Relaxed surfaces of NiSc5Nb6O24 (P2/c)

Miller indices refer to the conventional cell with roughly a = 15.2 Å, b = 5.7 Å, c = 10.8 Å, beta = 117.6°. A slab's termination, or an adsorbate's site, needn't be the most stable one. Unless it was free, the lattice is the bulk crystal's, which may come from another functional.

A (010) slab (24 Nb, 4 Ni, 96 O and 20 Sc atoms), relaxed in r2SCAN:
144
Lattice="10.7924 0 0 3.7358 13.499 0 0 0 25.0041" pbc="T T F"
O 8.793 1.403 6.196
O 5.068 3.019 6.203
O 2.111 3.691 6.217
O 9.319 5.246 6.207
O 6.385 5.942 6.221
O 2.768 7.57 6.203
O 10.615 8.264 6.222
O 7.03 9.811 6.227
O 4.069 10.485 6.196
O 11.121 12.111 6.24
O 1.01 0.712 6.31
O 8.088 12.781 6.303
Sc 6.939 2.235 6.712
Sc 12.993 11.267 6.698
Sc 4.58 6.746 6.832
Ni 2.676 0.013 6.892
Sc 11.117 4.486 6.875
Sc 8.809 9.02 6.892
Nb 10.24 1.061 7.305
Nb 3.591 3.326 7.267
Nb 7.857 5.587 7.289
Nb 12.099 7.913 7.274
Nb 5.542 10.178 7.268
Nb 9.634 12.461 7.303
O 6.156 0.832 7.791
O 7.581 3.694 7.825
O 3.834 5.229 7.817
O 11.803 6.048 7.842
O 5.297 8.276 7.82
O 12.332 9.82 7.825
O 13.732 12.672 7.799
O 3.328 1.434 7.875
O 10.412 2.947 7.853
O 8.139 7.459 7.863
O 9.532 10.561 7.879
O 5.797 12.066 7.874
O 8.805 1.385 9.013
O 4.926 3.01 9.017
O 2.17 3.753 8.989
O 9.253 5.18 8.992
O 6.435 5.994 8.994
O 2.689 7.516 8.982
O 10.671 8.306 9.007
O 6.963 9.75 8.991
O 4.196 10.491 9.006
O 0.741 0.753 9.054
O 11.122 12.174 9.064
O 8.401 12.738 9.058
Nb 4.814 1.133 9.535
Nb 9.012 3.265 9.494
Nb 2.444 5.621 9.479
Nb 6.68 7.877 9.487
Nb 10.893 10.16 9.498
Nb 4.305 12.379 9.522
Sc 1.539 2.219 10.231
Sc 5.721 4.493 10.202
Sc 9.94 6.724 10.161
Sc 3.414 9.002 10.187
Sc 7.581 11.281 10.227
Ni 11.814 13.455 10.266
O 6.344 0.983 10.577
O 10.495 3.2 10.643
O 7.523 3.492 10.612
O 3.921 5.501 10.626
O 11.746 5.755 10.615
O 8.168 7.753 10.63
O 5.204 8.007 10.63
O 12.396 10.012 10.603
O 9.431 10.301 10.642
O 13.57 12.512 10.58
O 3.327 1.215 10.682
O 5.793 12.265 10.668
O 8.723 1.214 11.824
O 11.191 12.267 11.841
O 0.949 0.982 11.93
O 5.099 3.2 11.868
O 2.127 3.492 11.894
O 9.318 5.503 11.884
O 6.351 5.755 11.891
O 2.773 7.754 11.88
O 10.6 8.007 11.875
O 7.001 10.013 11.906
O 4.035 10.301 11.863
O 8.174 12.512 11.927
Ni 6.419 13.453 12.244
Sc 6.935 2.218 12.277
Sc 11.116 4.495 12.306
Sc 4.541 6.723 12.347
Sc 8.809 9.003 12.321
Sc 12.977 11.279 12.281
Nb 10.212 1.132 12.971
Nb 3.614 3.264 13.015
Nb 7.838 5.622 13.028
Nb 12.074 7.877 13.02
Nb 5.495 10.156 13.009
Nb 9.701 12.378 12.987
O 5.726 12.175 13.444
O 13.799 12.738 13.448
O 6.136 0.753 13.454
O 3.408 1.386 13.494
O 10.322 3.01 13.49
O 7.566 3.754 13.518
O 3.857 5.181 13.516
O 11.831 5.995 13.515
O 8.083 7.517 13.525
O 5.276 8.305 13.499
O 12.357 9.751 13.516
O 9.592 10.492 13.5
O 8.722 1.434 14.63
O 2.746 7.46 14.645
O 4.134 10.561 14.626
O 11.192 12.067 14.633
O 0.757 0.833 14.717
O 5.015 2.947 14.656
O 2.186 3.695 14.683
O 9.232 5.228 14.693
O 6.409 6.046 14.665
O 10.694 8.275 14.686
O 6.937 9.82 14.681
O 8.334 12.672 14.708
Nb 4.839 1.061 15.202
Nb 8.987 3.327 15.239
Nb 2.464 5.588 15.219
Nb 6.705 7.913 15.232
Nb 10.938 10.18 15.239
Nb 4.234 12.461 15.205
Ni 8.067 0.019 15.614
Sc 5.723 4.487 15.633
Sc 3.414 9.022 15.618
Sc 9.98 6.746 15.676
Sc 1.54 2.237 15.794
Sc 7.593 11.266 15.81
O 6.403 0.711 16.198
O 13.479 12.779 16.201
O 3.392 1.399 16.311
O 10.462 3.018 16.305
O 7.506 3.687 16.289
O 3.924 5.245 16.302
O 11.783 5.941 16.286
O 8.166 7.568 16.304
O 5.22 8.262 16.283
O 12.425 9.81 16.281
O 9.463 10.484 16.309
O 5.721 12.106 16.268

A (010) slab with H added as an adsorbate (1 H, 24 Nb, 4 Ni, 96 O and 20 Sc atoms, net moment 0.8 μB), relaxed in r2SCAN with the first 48 atoms held:
145
Lattice="10.7924 0 0 3.7358 13.499 0 0 0 25.0041" pbc="T T F"
O 8.793 1.403 6.196
O 5.068 3.019 6.203
O 2.111 3.691 6.217
O 9.319 5.246 6.207
O 6.385 5.942 6.221
O 2.768 7.57 6.203
O 10.615 8.264 6.222
O 7.03 9.811 6.227
O 4.069 10.485 6.196
O 11.121 12.111 6.24
O 1.01 0.712 6.31
O 8.088 12.781 6.303
Sc 6.939 2.235 6.712
Sc 12.993 11.267 6.698
Sc 4.58 6.746 6.832
Ni 2.676 0.013 6.892
Sc 11.117 4.486 6.875
Sc 8.809 9.02 6.892
Nb 10.24 1.061 7.305
Nb 3.591 3.326 7.267
Nb 7.857 5.587 7.289
Nb 12.099 7.913 7.274
Nb 5.542 10.178 7.268
Nb 9.634 12.461 7.303
O 6.156 0.832 7.791
O 7.581 3.694 7.825
O 3.834 5.229 7.817
O 11.803 6.048 7.842
O 5.297 8.276 7.82
O 12.332 9.82 7.825
O 13.732 12.672 7.799
O 3.328 1.434 7.875
O 10.412 2.947 7.853
O 8.139 7.459 7.863
O 9.532 10.561 7.879
O 5.797 12.066 7.874
O 8.805 1.385 9.013
O 4.926 3.01 9.017
O 2.17 3.753 8.989
O 9.253 5.18 8.992
O 6.435 5.994 8.994
O 2.689 7.516 8.982
O 10.671 8.306 9.007
O 6.963 9.75 8.991
O 4.196 10.491 9.006
O 0.741 0.753 9.054
O 11.122 12.174 9.064
O 8.401 12.738 9.058
Nb 4.817 1.132 9.531
Nb 9.007 3.264 9.49
Nb 2.45 5.624 9.48
Nb 6.681 7.879 9.49
Nb 10.89 10.17 9.49
Nb 4.312 12.377 9.519
Sc 9.941 6.727 10.148
Sc 1.539 2.221 10.219
Sc 5.713 4.499 10.203
Sc 3.429 9.001 10.197
Sc 7.582 11.281 10.231
Ni 11.817 13.459 10.266
O 6.345 0.985 10.584
O 10.491 3.203 10.642
O 7.521 3.493 10.613
O 3.918 5.502 10.631
O 11.747 5.757 10.617
O 8.17 7.746 10.63
O 5.211 8.003 10.643
O 12.4 10.003 10.595
O 9.436 10.289 10.649
O 13.573 12.513 10.584
O 3.336 1.245 10.668
O 5.786 12.245 10.663
O 8.729 1.212 11.837
O 0.919 0.989 11.924
O 5.106 3.213 11.89
O 2.125 3.493 11.896
O 9.318 5.492 11.874
O 6.348 5.754 11.899
O 2.768 7.744 11.886
O 10.596 8.007 11.877
O 7.004 9.99 11.904
O 4.017 10.274 11.911
O 11.188 12.265 11.85
O 8.197 12.499 11.913
Sc 12.971 11.264 12.225
Ni 6.427 13.491 12.191
Sc 6.928 2.209 12.265
Sc 11.12 4.501 12.287
Sc 8.806 8.999 12.33
Sc 4.559 6.757 12.382
Nb 10.215 1.159 12.97
Nb 3.61 3.283 13.016
Nb 7.842 5.602 13.016
Nb 12.071 7.877 13.013
Nb 5.529 10.223 13.027
Nb 9.692 12.384 12.983
O 6.129 0.767 13.472
O 3.423 1.42 13.522
O 10.346 3.005 13.504
O 7.582 3.728 13.516
O 3.846 5.194 13.534
O 11.806 6 13.519
O 8.099 7.486 13.528
O 12.346 9.769 13.506
O 9.544 10.507 13.544
O 5.686 12.066 13.495
O 13.788 12.71 13.475
O 5.239 8.299 13.577
O 8.718 1.439 14.644
O 2.716 7.454 14.649
O 0.776 0.808 14.723
O 4.983 2.967 14.724
O 2.169 3.708 14.682
O 9.218 5.211 14.691
O 6.405 6.013 14.664
O 10.708 8.287 14.682
O 6.951 9.764 14.685
O 11.203 12.066 14.65
O 8.341 12.691 14.702
O 4.183 10.545 14.801
Nb 4.122 12.442 15.111
Nb 4.784 1.08 15.188
Nb 8.945 3.33 15.248
Nb 2.437 5.591 15.223
Nb 6.691 7.873 15.231
Nb 11.021 10.168 15.238
Ni 7.984 0.051 15.605
Sc 9.968 6.749 15.644
Sc 5.689 4.51 15.685
Sc 3.48 8.929 15.664
Sc 7.753 11.173 15.722
Sc 1.476 2.272 15.773
O 6.345 0.726 16.211
O 13.449 12.784 16.163
O 3.286 1.301 16.318
O 10.429 3.018 16.316
O 7.48 3.693 16.312
O 3.888 5.267 16.33
O 11.754 5.937 16.289
O 8.175 7.553 16.291
O 12.486 9.777 16.287
O 9.545 10.462 16.335
O 5.869 12.225 16.316
O 5.252 8.192 16.358
H 6.211 13.119 16.527

A (010) slab with H added as an adsorbate (1 H, 24 Nb, 4 Ni, 96 O and 20 Sc atoms, net moment 0.9 μB), relaxed in r2SCAN with the first 48 atoms held:
145
Lattice="10.7924 0 0 3.7358 13.499 0 0 0 25.0041" pbc="T T F"
O 8.793 1.403 6.196
O 5.068 3.019 6.203
O 2.111 3.691 6.217
O 9.319 5.246 6.207
O 6.385 5.942 6.221
O 2.768 7.57 6.203
O 10.615 8.264 6.222
O 7.03 9.811 6.227
O 4.069 10.485 6.196
O 11.121 12.111 6.24
O 1.01 0.712 6.31
O 8.088 12.781 6.303
Sc 6.939 2.235 6.712
Sc 12.993 11.267 6.698
Sc 4.58 6.746 6.832
Ni 2.676 0.013 6.892
Sc 11.117 4.486 6.875
Sc 8.809 9.02 6.892
Nb 10.24 1.061 7.305
Nb 3.591 3.326 7.267
Nb 7.857 5.587 7.289
Nb 12.099 7.913 7.274
Nb 5.542 10.178 7.268
Nb 9.634 12.461 7.303
O 6.156 0.832 7.791
O 7.581 3.694 7.825
O 3.834 5.229 7.817
O 11.803 6.048 7.842
O 5.297 8.276 7.82
O 12.332 9.82 7.825
O 13.732 12.672 7.799
O 3.328 1.434 7.875
O 10.412 2.947 7.853
O 8.139 7.459 7.863
O 9.532 10.561 7.879
O 5.797 12.066 7.874
O 8.805 1.385 9.013
O 4.926 3.01 9.017
O 2.17 3.753 8.989
O 9.253 5.18 8.992
O 6.435 5.994 8.994
O 2.689 7.516 8.982
O 10.671 8.306 9.007
O 6.963 9.75 8.991
O 4.196 10.491 9.006
O 0.741 0.753 9.054
O 11.122 12.174 9.064
O 8.401 12.738 9.058
Nb 4.814 1.131 9.531
Nb 9.005 3.262 9.487
Nb 2.449 5.623 9.479
Nb 6.679 7.879 9.491
Nb 10.888 10.166 9.497
Nb 4.31 12.377 9.522
Sc 1.539 2.217 10.222
Sc 5.706 4.498 10.201
Sc 9.933 6.731 10.154
Sc 3.424 9.007 10.191
Sc 7.578 11.28 10.238
Ni 11.814 13.454 10.265
O 6.345 0.98 10.576
O 10.496 3.211 10.634
O 7.51 3.498 10.595
O 11.743 5.762 10.606
O 5.205 7.996 10.634
O 12.396 10 10.599
O 9.432 10.29 10.649
O 13.569 12.515 10.58
O 3.336 1.247 10.672
O 3.91 5.502 10.652
O 8.16 7.744 10.65
O 5.781 12.243 10.671
O 8.722 1.219 11.822
O 11.189 12.265 11.847
O 0.918 1.001 11.912
O 5.092 3.205 11.874
O 2.139 3.517 11.899
O 9.328 5.507 11.893
O 6.354 5.775 11.905
O 2.777 7.745 11.895
O 10.598 8.014 11.875
O 7.006 9.995 11.913
O 4.022 10.279 11.874
O 8.187 12.505 11.919
Ni 2.682 0.001 12.2
Sc 6.929 2.215 12.251
Sc 11.124 4.491 12.258
Sc 8.802 8.991 12.346
Sc 12.982 11.267 12.251
Sc 4.557 6.742 12.379
Nb 10.203 1.069 12.963
Nb 3.614 3.249 13.028
Nb 7.84 5.605 13.027
Nb 12.075 7.914 13.012
Nb 5.507 10.224 13.017
Nb 9.69 12.391 12.973
O 7.613 3.743 13.444
O 13.771 12.716 13.444
O 6.125 0.77 13.457
O 10.319 3.012 13.496
O 11.82 5.991 13.488
O 5.293 8.286 13.52
O 12.347 9.769 13.52
O 9.572 10.51 13.513
O 5.705 12.069 13.534
O 3.371 1.432 13.556
O 8.221 7.479 13.631
O 4.009 5.157 13.675
O 8.726 1.421 14.635
O 0.769 0.788 14.689
O 5.025 2.933 14.659
O 2.131 3.729 14.674
O 6.449 6.07 14.674
O 2.659 7.467 14.666
O 10.688 8.316 14.675
O 6.924 9.808 14.697
O 4.096 10.517 14.681
O 11.184 12.079 14.659
O 8.377 12.701 14.738
O 9.168 5.176 14.755
Nb 9.107 3.275 15.138
Nb 4.899 1.069 15.222
Nb 2.226 5.629 15.241
Nb 6.614 7.946 15.249
Nb 4.291 12.406 15.201
Nb 10.901 10.19 15.255
Sc 5.333 4.682 15.44
Sc 9.754 6.864 15.585
Ni 11.858 13.454 15.634
Sc 1.633 2.166 15.724
Sc 3.338 9.013 15.666
Sc 7.567 11.289 15.788
O 6.486 0.82 16.228
O 7.368 3.562 16.207
O 13.517 12.774 16.198
O 3.448 1.4 16.34
O 10.507 2.964 16.26
O 11.554 6.004 16.267
O 5.139 8.231 16.316
O 12.376 9.833 16.318
O 9.427 10.499 16.319
O 5.728 12.105 16.335
O 3.684 5.33 16.368
O 8.064 7.645 16.369
H 7.06 2.683 16.506

A (010) slab with H added as an adsorbate (1 H, 24 Nb, 4 Ni, 96 O and 20 Sc atoms, net moment 0.9 μB), relaxed in r2SCAN with the first 48 atoms held:
145
Lattice="10.7924 0 0 3.7358 13.499 0 0 0 25.0041" pbc="T T F"
O 8.793 1.403 6.196
O 5.068 3.019 6.203
O 2.111 3.691 6.217
O 9.319 5.246 6.207
O 6.385 5.942 6.221
O 2.768 7.57 6.203
O 10.615 8.264 6.222
O 7.03 9.811 6.227
O 4.069 10.485 6.196
O 11.121 12.111 6.24
O 1.01 0.712 6.31
O 8.088 12.781 6.303
Sc 6.939 2.235 6.712
Sc 12.993 11.267 6.698
Sc 4.58 6.746 6.832
Ni 2.676 0.013 6.892
Sc 11.117 4.486 6.875
Sc 8.809 9.02 6.892
Nb 10.24 1.061 7.305
Nb 3.591 3.326 7.267
Nb 7.857 5.587 7.289
Nb 12.099 7.913 7.274
Nb 5.542 10.178 7.268
Nb 9.634 12.461 7.303
O 6.156 0.832 7.791
O 7.581 3.694 7.825
O 3.834 5.229 7.817
O 11.803 6.048 7.842
O 5.297 8.276 7.82
O 12.332 9.82 7.825
O 13.732 12.672 7.799
O 3.328 1.434 7.875
O 10.412 2.947 7.853
O 8.139 7.459 7.863
O 9.532 10.561 7.879
O 5.797 12.066 7.874
O 8.805 1.385 9.013
O 4.926 3.01 9.017
O 2.17 3.753 8.989
O 9.253 5.18 8.992
O 6.435 5.994 8.994
O 2.689 7.516 8.982
O 10.671 8.306 9.007
O 6.963 9.75 8.991
O 4.196 10.491 9.006
O 0.741 0.753 9.054
O 11.122 12.174 9.064
O 8.401 12.738 9.058
Nb 4.817 1.131 9.529
Nb 9.011 3.263 9.493
Nb 2.442 5.623 9.479
Nb 6.683 7.881 9.485
Nb 10.889 10.163 9.498
Nb 4.308 12.377 9.522
Sc 1.541 2.214 10.224
Sc 5.717 4.498 10.187
Sc 9.942 6.724 10.159
Sc 3.412 9.013 10.187
Sc 7.583 11.28 10.241
Ni 11.821 13.453 10.265
O 6.347 0.982 10.578
O 10.496 3.207 10.643
O 7.517 3.495 10.606
O 3.918 5.498 10.627
O 11.746 5.753 10.621
O 8.165 7.742 10.633
O 5.2 8.004 10.627
O 12.393 10.01 10.602
O 13.571 12.509 10.586
O 3.342 1.24 10.668
O 9.432 10.288 10.651
O 5.783 12.237 10.666
O 8.729 1.219 11.822
O 0.935 0.99 11.915
O 5.098 3.216 11.885
O 2.135 3.499 11.899
O 9.317 5.492 11.892
O 6.345 5.752 11.893
O 2.76 7.751 11.886
O 10.588 8.002 11.881
O 6.998 9.993 11.908
O 4.022 10.279 11.88
O 11.195 12.26 11.852
O 8.193 12.492 11.947
Ni 6.419 13.478 12.174
Sc 6.941 2.2 12.259
Sc 11.108 4.483 12.306
Sc 4.562 6.775 12.333
Sc 8.796 8.994 12.337
Sc 12.991 11.269 12.278
Nb 10.218 1.108 12.967
Nb 3.625 3.365 13.011
Nb 7.83 5.606 13.021
Nb 12.065 7.885 13.019
Nb 5.507 10.206 13.022
Nb 9.713 12.383 12.988
O 6.115 0.764 13.451
O 3.41 1.422 13.538
O 10.35 2.997 13.522
O 7.596 3.726 13.496
O 3.836 5.222 13.515
O 11.808 5.994 13.527
O 8.093 7.483 13.545
O 5.275 8.289 13.525
O 12.315 9.754 13.518
O 9.552 10.496 13.528
O 5.71 12.066 13.54
O 13.761 12.736 13.467
O 8.729 1.431 14.62
O 0.787 0.794 14.711
O 5.013 2.999 14.682
O 2.163 3.725 14.682
O 9.184 5.206 14.728
O 6.389 6.009 14.673
O 2.689 7.475 14.672
O 10.659 8.274 14.687
O 6.931 9.776 14.698
O 4.091 10.521 14.678
O 11.152 12.053 14.67
O 8.378 12.709 14.8
Nb 4.629 1.106 15.067
Nb 8.946 3.313 15.222
Nb 2.385 5.613 15.237
Nb 6.646 7.892 15.232
Nb 4.335 12.405 15.194
Nb 10.905 10.159 15.252
Ni 11.949 13.436 15.555
Sc 5.661 4.526 15.698
Sc 9.907 6.764 15.67
Sc 3.383 9.003 15.676
Sc 1.441 2.275 15.762
Sc 7.596 11.225 15.801
O 6.494 0.83 16.21
O 13.542 12.762 16.212
O 3.314 1.446 16.3
O 10.403 3.011 16.324
O 7.422 3.56 16.291
O 3.858 5.273 16.32
O 11.713 5.949 16.308
O 8.114 7.545 16.314
O 5.187 8.223 16.32
O 12.386 9.799 16.305
O 9.434 10.451 16.337
O 5.755 12.065 16.332
H 6.799 1.71 16.503

A (010) slab with H added as an adsorbate (1 H, 24 Nb, 4 Ni, 96 O and 20 Sc atoms, net moment 1 μB), relaxed in r2SCAN with the first 48 atoms held:
145
Lattice="10.7924 0 0 3.7358 13.499 0 0 0 25.0041" pbc="T T F"
O 8.793 1.403 6.196
O 5.068 3.019 6.203
O 2.111 3.691 6.217
O 9.319 5.246 6.207
O 6.385 5.942 6.221
O 2.768 7.57 6.203
O 10.615 8.264 6.222
O 7.03 9.811 6.227
O 4.069 10.485 6.196
O 11.121 12.111 6.24
O 1.01 0.712 6.31
O 8.088 12.781 6.303
Sc 6.939 2.235 6.712
Sc 12.993 11.267 6.698
Sc 4.58 6.746 6.832
Ni 2.676 0.013 6.892
Sc 11.117 4.486 6.875
Sc 8.809 9.02 6.892
Nb 10.24 1.061 7.305
Nb 3.591 3.326 7.267
Nb 7.857 5.587 7.289
Nb 12.099 7.913 7.274
Nb 5.542 10.178 7.268
Nb 9.634 12.461 7.303
O 6.156 0.832 7.791
O 7.581 3.694 7.825
O 3.834 5.229 7.817
O 11.803 6.048 7.842
O 5.297 8.276 7.82
O 12.332 9.82 7.825
O 13.732 12.672 7.799
O 3.328 1.434 7.875
O 10.412 2.947 7.853
O 8.139 7.459 7.863
O 9.532 10.561 7.879
O 5.797 12.066 7.874
O 8.805 1.385 9.013
O 4.926 3.01 9.017
O 2.17 3.753 8.989
O 9.253 5.18 8.992
O 6.435 5.994 8.994
O 2.689 7.516 8.982
O 10.671 8.306 9.007
O 6.963 9.75 8.991
O 4.196 10.491 9.006
O 0.741 0.753 9.054
O 11.122 12.174 9.064
O 8.401 12.738 9.058
Nb 4.815 1.13 9.534
Nb 9.012 3.263 9.484
Nb 2.443 5.622 9.476
Nb 6.686 7.881 9.487
Nb 10.876 10.16 9.499
Nb 4.318 12.377 9.522
Sc 1.551 2.209 10.222
Sc 5.715 4.494 10.202
Sc 9.921 6.733 10.171
Sc 3.415 9.014 10.182
Sc 7.587 11.276 10.254
Ni 11.814 13.455 10.259
O 6.347 0.987 10.574
O 10.506 3.208 10.622
O 7.518 3.502 10.597
O 3.918 5.498 10.639
O 11.737 5.765 10.603
O 5.201 7.999 10.622
O 12.391 9.998 10.594
O 13.57 12.515 10.572
O 3.352 1.255 10.693
O 8.15 7.745 10.662
O 9.431 10.284 10.658
O 5.788 12.238 10.669
O 8.729 1.208 11.805
O 11.179 12.28 11.846
O 0.944 0.982 11.894
O 5.101 3.21 11.903
O 2.156 3.537 11.879
O 9.312 5.494 11.907
O 6.367 5.754 11.937
O 2.764 7.751 11.893
O 10.577 8.023 11.868
O 7.009 9.983 11.916
O 4.019 10.269 11.871
O 8.188 12.524 11.93
Sc 6.956 2.226 12.248
Sc 11.113 4.486 12.249
Sc 12.973 11.271 12.233
Ni 6.416 13.492 12.21
Sc 4.57 6.766 12.316
Sc 8.793 8.977 12.388
Nb 10.217 1.034 12.943
Nb 3.606 3.296 13.029
Nb 12.063 7.949 13.006
Nb 5.503 10.2 13.018
Nb 9.692 12.418 12.99
Nb 7.84 5.539 13.078
O 13.783 12.678 13.432
O 6.127 0.821 13.464
O 10.392 2.965 13.454
O 7.655 3.698 13.485
O 11.762 6.015 13.481
O 5.305 8.25 13.508
O 12.328 9.794 13.502
O 9.523 10.545 13.518
O 5.733 12.032 13.542
O 4.005 5.218 13.635
O 3.275 1.529 13.678
O 8.251 7.438 13.697
O 8.847 1.38 14.614
O 2.174 3.811 14.643
O 10.652 8.374 14.645
O 11.173 12.101 14.647
O 0.78 0.715 14.657
O 5.062 3.008 14.738
O 2.555 7.506 14.685
O 6.907 9.786 14.693
O 4.102 10.473 14.685
O 8.396 12.77 14.744
O 9.208 5.142 14.78
O 6.472 6.028 14.751
Nb 9.3 3.257 15.204
Nb 4.302 12.369 15.204
Nb 5.017 1.117 15.267
Nb 2.027 5.693 15.268
Nb 6.572 7.939 15.267
Nb 10.884 10.236 15.253
Sc 5.054 4.851 15.363
Sc 1.849 2.08 15.528
Sc 9.629 6.942 15.511
Ni 11.95 13.475 15.611
Sc 3.291 9.015 15.702
Sc 7.573 11.311 15.731
O 10.792 2.94 16.184
O 13.537 12.717 16.217
O 6.584 0.801 16.258
O 11.382 6.082 16.294
O 5.08 8.186 16.315
O 12.346 9.859 16.325
O 9.404 10.527 16.311
O 5.747 12.09 16.327
O 3.569 1.385 16.392
O 7.836 3.222 16.443
O 3.494 5.483 16.399
O 8.007 7.701 16.408
H 7.321 2.41 16.62

A (010) slab (24 Nb, 4 Ni, 96 O and 20 Sc atoms, net moment 1.9 μB), relaxed in r2SCAN with the first 48 atoms held:
144
Lattice="10.7924 0 0 3.7358 13.499 0 0 0 25.0041" pbc="T T F"
O 8.793 1.403 6.196
O 5.068 3.019 6.203
O 2.111 3.691 6.217
O 9.319 5.246 6.207
O 6.385 5.942 6.221
O 2.768 7.57 6.203
O 10.615 8.264 6.222
O 7.03 9.811 6.227
O 4.069 10.485 6.196
O 11.121 12.111 6.24
O 1.01 0.712 6.31
O 8.088 12.781 6.303
Sc 6.939 2.235 6.712
Sc 12.993 11.267 6.698
Sc 4.58 6.746 6.832
Ni 2.676 0.013 6.892
Sc 11.117 4.486 6.875
Sc 8.809 9.02 6.892
Nb 10.24 1.061 7.305
Nb 3.591 3.326 7.267
Nb 7.857 5.587 7.289
Nb 12.099 7.913 7.274
Nb 5.542 10.178 7.268
Nb 9.634 12.461 7.303
O 6.156 0.832 7.791
O 7.581 3.694 7.825
O 3.834 5.229 7.817
O 11.803 6.048 7.842
O 5.297 8.276 7.82
O 12.332 9.82 7.825
O 13.732 12.672 7.799
O 3.328 1.434 7.875
O 10.412 2.947 7.853
O 8.139 7.459 7.863
O 9.532 10.561 7.879
O 5.797 12.066 7.874
O 8.805 1.385 9.013
O 4.926 3.01 9.017
O 2.17 3.753 8.989
O 9.253 5.18 8.992
O 6.435 5.994 8.994
O 2.689 7.516 8.982
O 10.671 8.306 9.007
O 6.963 9.75 8.991
O 4.196 10.491 9.006
O 0.741 0.753 9.054
O 11.122 12.174 9.064
O 8.401 12.738 9.058
Nb 4.816 1.131 9.529
Nb 9.01 3.263 9.493
Nb 2.441 5.623 9.48
Nb 6.686 7.882 9.484
Nb 10.889 10.162 9.499
Nb 4.307 12.376 9.521
Sc 1.539 2.214 10.224
Sc 5.718 4.5 10.187
Sc 9.943 6.723 10.161
Sc 3.41 9.014 10.187
Sc 7.588 11.28 10.246
Ni 11.821 13.454 10.261
O 6.346 0.983 10.578
O 10.493 3.207 10.645
O 7.516 3.494 10.606
O 3.919 5.497 10.626
O 11.746 5.751 10.623
O 8.165 7.743 10.634
O 5.201 8.007 10.626
O 12.393 10.009 10.603
O 13.57 12.507 10.581
O 3.34 1.239 10.668
O 9.433 10.285 10.651
O 5.784 12.233 10.665
O 8.728 1.215 11.819
O 11.196 12.264 11.841
O 0.933 0.992 11.912
O 5.093 3.216 11.891
O 2.132 3.503 11.9
O 9.313 5.49 11.888
O 6.345 5.749 11.897
O 2.761 7.751 11.886
O 10.587 7.999 11.88
O 7.001 9.993 11.911
O 4.025 10.279 11.883
O 8.197 12.492 11.956
Ni 6.413 13.468 12.166
Sc 6.944 2.198 12.259
Sc 11.097 4.48 12.316
Sc 4.571 6.79 12.323
Sc 8.798 8.992 12.342
Sc 12.991 11.27 12.282
Nb 10.216 1.102 12.967
Nb 3.622 3.402 13.008
Nb 7.833 5.599 13.028
Nb 12.064 7.885 13.02
Nb 5.51 10.21 13.026
Nb 9.727 12.384 12.991
O 13.796 12.727 13.449
O 6.105 0.775 13.455
O 3.387 1.414 13.535
O 10.356 2.985 13.528
O 7.594 3.719 13.497
O 3.826 5.238 13.502
O 11.804 5.993 13.53
O 5.279 8.29 13.527
O 12.321 9.752 13.513
O 9.557 10.5 13.522
O 5.721 12.066 13.55
O 8.097 7.477 13.55
O 8.717 1.417 14.621
O 11.196 12.052 14.632
O 0.775 0.793 14.722
O 5.014 3.004 14.681
O 2.168 3.727 14.682
O 9.192 5.198 14.711
O 6.381 6.003 14.679
O 2.685 7.477 14.676
O 10.663 8.284 14.685
O 6.935 9.775 14.703
O 4.09 10.521 14.679
O 8.398 12.712 14.814
Nb 4.583 1.124 15.019
Nb 8.927 3.302 15.235
Nb 2.377 5.62 15.244
Nb 6.644 7.887 15.234
Nb 10.917 10.176 15.246
Nb 4.318 12.405 15.191
Sc 5.67 4.521 15.723
Sc 9.901 6.764 15.652
Sc 3.383 9.003 15.68
Ni 11.878 13.474 15.65
Sc 1.42 2.288 15.764
Sc 7.59 11.23 15.804
O 6.575 0.615 16.192
O 13.502 12.772 16.191
O 3.305 1.448 16.292
O 10.396 3.013 16.332
O 7.44 3.624 16.296
O 3.854 5.278 16.318
O 11.706 5.95 16.311
O 8.114 7.543 16.313
O 5.188 8.223 16.323
O 12.393 9.807 16.304
O 9.444 10.477 16.328
O 5.741 12.069 16.329
